Relaxed structures from a DFT study of interstitial C next to interstitial C in Si (Fd-3m)

They can include metastable forms, forms that only their symmetry keeps from distorting, and reference structures, such as a clean host or a free molecule. Many lattices were held, and may come from another functional. Learned potentials proposed many of the starting structures, and made any amorphous part.

A supercell with the defect (2 C and 216 Si atoms, charge -1, net moment 1 μB), relaxed in HSE06:
218
Lattice="16.3327 0 0 0 0 16.3327 0 -16.3327 0" pbc="T T T"
Si 6.118 -15.654 0.671
Si 0.681 -15.645 0.674
Si 11.583 -15.639 0.666
Si 3.395 -12.936 0.671
Si 8.833 -12.935 0.687
Si 14.284 -12.921 0.692
Si 0.681 -10.165 0.726
Si 6.122 -10.221 0.686
Si 11.561 -10.207 0.688
Si 3.411 -7.477 0.702
Si 8.846 -7.485 0.681
Si 14.286 -7.477 0.695
Si 0.684 -4.77 0.697
Si 6.133 -4.756 0.677
Si 11.572 -4.753 0.677
Si 3.403 -2.035 0.671
Si 8.859 -2.034 0.672
Si 14.303 -2.022 0.66
Si 4.761 -14.293 2.04
Si 10.209 -14.292 2.04
Si 15.651 -14.289 2.042
Si 2.039 -11.572 2.045
Si 4.762 -8.862 2.049
Si 10.203 -8.846 2.047
Si 2.042 -6.134 2.041
Si 7.485 -6.125 2.041
Si 12.927 -6.113 2.046
Si 4.769 -3.396 2.03
Si 10.211 -3.397 2.039
Si 15.655 -3.385 2.034
Si 2.042 -0.677 2.037
Si 7.492 -0.677 2.03
Si 12.939 -0.671 2.032
Si 7.478 -11.578 2.055
Si 12.916 -11.571 2.053
Si 15.641 -8.831 2.07
Si 3.405 -15.655 3.406
Si 8.845 -15.653 3.405
Si 14.296 -15.651 3.408
Si 0.682 -12.934 3.41
Si 6.115 -12.939 3.417
Si 11.563 -12.935 3.416
Si 3.402 -10.223 3.414
Si 8.843 -10.213 3.406
Si 14.285 -10.216 3.413
Si 0.681 -7.48 3.403
Si 6.128 -7.499 3.398
Si 11.568 -7.485 3.403
Si 3.413 -4.785 3.369
Si 8.853 -4.766 3.397
Si 14.293 -4.747 3.395
Si 0.684 -2.036 3.403
Si 6.137 -2.041 3.391
Si 11.577 -2.034 3.391
Si 4.769 -6.134 4.748
Si 15.644 -6.131 4.743
Si 2.043 -3.453 4.71
Si 2.043 -14.296 4.773
Si 7.469 -14.309 4.78
Si 12.939 -14.288 4.776
Si 4.75 -11.589 4.789
Si 10.194 -11.578 4.772
Si 15.651 -11.575 4.775
Si 7.482 -8.857 4.767
Si 12.921 -8.854 4.767
Si 2.04 -8.841 4.752
Si 10.209 -6.125 4.765
Si 7.494 -3.405 4.756
Si 12.934 -3.389 4.76
Si 4.771 -0.696 4.753
Si 10.22 -0.677 4.757
Si 15.664 -0.669 4.778
Si 3.426 -2.133 6.041
Si 11.578 -15.654 6.131
Si 8.832 -12.939 6.135
Si 0.677 -10.186 6.111
Si 6.12 -10.219 6.13
Si 11.563 -10.221 6.127
Si 3.408 -7.491 6.112
Si 8.851 -7.499 6.121
Si 14.282 -7.479 6.112
Si 0.685 -4.799 6.088
Si 6.141 -4.785 6.108
Si 11.573 -4.756 6.116
Si 8.859 -2.041 6.113
Si 14.299 -2.039 6.129
Si 0.709 -15.662 6.151
Si 6.097 -15.663 6.152
Si 3.386 -12.947 6.161
Si 14.312 -12.946 6.153
Si 15.65 -3.463 7.438
Si 2.077 -0.803 7.383
Si 4.705 -14.343 7.544
Si 10.21 -14.293 7.489
Si 15.696 -14.287 7.532
Si 7.461 -11.589 7.5
Si 12.933 -11.57 7.491
Si 2.037 -11.518 7.475
Si 10.201 -8.862 7.488
Si 4.769 -8.841 7.48
Si 15.643 -8.828 7.475
Si 2.046 -6.135 7.471
Si 7.501 -6.134 7.48
Si 12.918 -6.129 7.478
Si 4.786 -3.436 7.464
Si 10.219 -3.396 7.48
Si 7.497 -0.695 7.479
Si 12.953 -0.664 7.503
Si 3.447 -15.919 8.801
Si 8.844 -15.655 8.845
Si 0.582 -12.737 8.834
Si 3.402 -10.18 8.848
Si 8.836 -10.223 8.848
Si 14.234 -10.133 8.838
Si 0.677 -7.479 8.841
Si 6.137 -7.49 8.841
Si 11.547 -7.477 8.838
Si 3.419 -4.785 8.83
Si 8.88 -4.785 8.837
Si 14.283 -4.777 8.836
Si 0.696 -2.136 8.759
Si 6.208 -2.133 8.823
Si 11.579 -2.035 8.846
Si 14.333 -15.655 8.881
Si 6.088 -12.947 8.863
Si 11.578 -12.936 8.854
C 2.244 -15.442 10.001
Si 15.628 -0.851 10.125
Si 7.477 -14.296 10.207
Si 12.949 -14.281 10.227
Si 10.205 -11.572 10.21
Si 4.774 -11.519 10.213
Si 15.563 -11.441 10.219
Si 2.037 -8.83 10.213
Si 7.497 -8.842 10.209
Si 12.89 -8.805 10.213
Si 4.778 -6.135 10.203
Si 10.208 -6.134 10.208
Si 15.646 -6.124 10.205
Si 7.54 -3.453 10.206
Si 2.059 -3.434 10.19
Si 12.912 -3.427 10.203
Si 4.866 -0.803 10.172
Si 10.212 -0.677 10.207
Si 1.708 -13.828 10.54
Si 1.068 -16.139 11.181
Si 6.098 -15.662 11.541
Si 11.576 -15.645 11.568
Si 8.839 -12.934 11.568
Si 14.198 -12.799 11.577
Si 0.661 -10.157 11.588
Si 6.139 -10.186 11.573
Si 11.523 -10.165 11.568
Si 3.409 -7.479 11.573
Si 8.846 -7.48 11.568
Si 14.275 -7.467 11.573
Si 0.689 -4.773 11.561
Si 6.161 -4.799 11.564
Si 11.552 -4.77 11.566
Si 3.49 -2.136 11.553
Si 14.275 -2.095 11.565
Si 8.847 -2.035 11.566
Si 3.414 -12.738 11.666
C 0.487 -14.513 11.763
Si 4.717 -14.287 12.886
Si 10.207 -14.289 12.931
Si 7.475 -11.575 12.931
Si 4.775 -8.828 12.939
Si 10.18 -8.831 12.941
Si 15.634 -8.813 12.949
Si 2.044 -6.124 12.936
Si 7.507 -6.131 12.938
Si 12.915 -6.116 12.936
Si 4.811 -3.463 12.933
Si 10.215 -3.385 12.927
Si 15.652 -3.43 12.93
Si 7.471 -0.669 12.919
Si 12.96 -0.667 12.91
Si 15.603 -14.025 12.979
Si 12.857 -11.492 12.954
Si 2.031 -11.441 13.019
Si 2.124 -0.85 12.954
Si 3.368 -15.655 14.249
Si 14.347 -15.614 14.235
Si 8.841 -15.651 14.286
Si 6.097 -12.946 14.27
Si 11.557 -12.921 14.299
Si 8.836 -10.216 14.297
Si 14.273 -10.176 14.309
Si 3.412 -10.133 14.348
Si 0.676 -7.468 14.307
Si 6.138 -7.479 14.3
Si 11.555 -7.478 14.296
Si 3.413 -4.777 14.299
Si 14.286 -4.768 14.296
Si 8.854 -4.747 14.289
Si 0.685 -2.095 14.307
Si 6.121 -2.039 14.283
Si 11.59 -2.022 14.279
Si 0.672 -12.799 14.384
Si 2.022 -14.281 15.633
Si 7.474 -14.288 15.643
Si 12.956 -14.285 15.626
Si 4.758 -11.57 15.649
Si 7.489 -3.389 15.648
Si 12.935 -3.39 15.647
Si 4.747 -0.664 15.629
Si 10.218 -0.671 15.643
Si 15.672 -0.667 15.622
Si 10.196 -11.571 15.666
Si 15.628 -11.492 15.725
Si 7.483 -8.854 15.662
Si 2.036 -8.805 15.692
Si 12.914 -8.827 15.668
Si 4.772 -6.129 15.664
Si 10.203 -6.113 15.655
Si 15.646 -6.116 15.668
Si 2.047 -3.427 15.67
